Relaxed surfaces of NiTe4Pd4Bi2 (P3m1)

Miller indices refer to the conventional cell with roughly a = 4.2 Å, c = 16.4 Å. A slab's termination, or an adsorbate's site, needn't be the most stable one. Unless it was free, the lattice is the bulk crystal's, which may come from another functional.

A (0001) slab (2 Bi, 1 Ni, 4 Pd and 4 Te atoms), relaxed in r2SCAN with the first 3 atoms held:
11
Lattice="4.1602 0 0 -2.0801 3.6029 0 0 0 28.3941" pbc="T T F"
Bi 0 2.402 12.636
Pd 0 0 14.085
Te 2.08 1.201 15.512
Te 0 2.402 7.264
Ni 0 0 8.4
Te 2.08 1.201 9.701
Pd 0 0 11.136
Pd 0 0 16.968
Bi 0 2.402 18.465
Pd 0 0 19.913
Te 2.08 1.201 21.121
